Relaxed structures from a DFT study of the gas-phase protolysis MoCl4 + CH3CH(CH3)OH → Mo(CH3CH(CH3)O)Cl3 + HCl

They can include metastable forms and fragments. Learned potentials proposed many of the starting structures.

A free molecule (3 C, 3 Cl, 7 H, 1 Mo and 1 O atoms, triplet), relaxed in ωB97X-D3(BJ):
15
pbc="F F F"
Mo -1.703 -0.285 1.224
C 1.517 -0.944 -0.49
H 2.413 -0.565 -1.006
H 1.665 -0.827 0.596
H 1.408 -2.014 -0.717
C 0.287 -0.174 -0.944
H 0.133 -0.31 -2.027
C 0.348 1.313 -0.618
H 0.491 1.473 0.466
H 1.201 1.781 -1.131
H -0.571 1.827 -0.937
O -0.881 -0.773 -0.332
Cl -3.089 -1.952 1.799
Cl -2.938 1.598 1.147
Cl -0.282 -0.148 2.969

A free molecule (3 C, 3 Cl, 7 H, 1 Mo and 1 O atoms, singlet), relaxed in ωB97X-D3(BJ):
15
pbc="F F F"
Mo 1.529 -1.382 -0.499
C -0.685 0.787 1.524
H -0.814 0.155 2.416
H 0.347 1.173 1.511
H -1.376 1.641 1.597
C -0.969 -0.009 0.261
H -1.994 -0.412 0.289
C -0.766 0.79 -1.02
H -0.952 0.169 -1.909
H -1.456 1.647 -1.047
H 0.26 1.195 -1.073
O -0.118 -1.182 0.256
Cl 2.967 0.265 0.043
Cl 1.517 -1.645 -2.735
Cl 2.508 -3.192 0.386

The reactants' complex (3 C, 4 Cl, 8 H, 1 Mo and 1 O atoms, triplet), relaxed in ωB97X-D3(BJ):
17
pbc="F F F"
Mo 2.359 -0.162 -0.973
Cl 4.299 0.029 -2.126
Cl 3.127 -1.595 0.593
Cl 1.1 -0.878 -2.689
Cl 2.143 2.013 -0.453
C -1.046 1.082 1.291
H -1.987 1.639 1.166
H -1.142 0.461 2.199
H -0.229 1.803 1.437
C -0.786 0.215 0.071
H -0.651 0.848 -0.818
C -1.861 -0.826 -0.192
H -1.601 -1.432 -1.072
H -2.828 -0.334 -0.375
H -1.979 -1.494 0.677
O 0.499 -0.451 0.211
H 0.58 -0.919 1.052
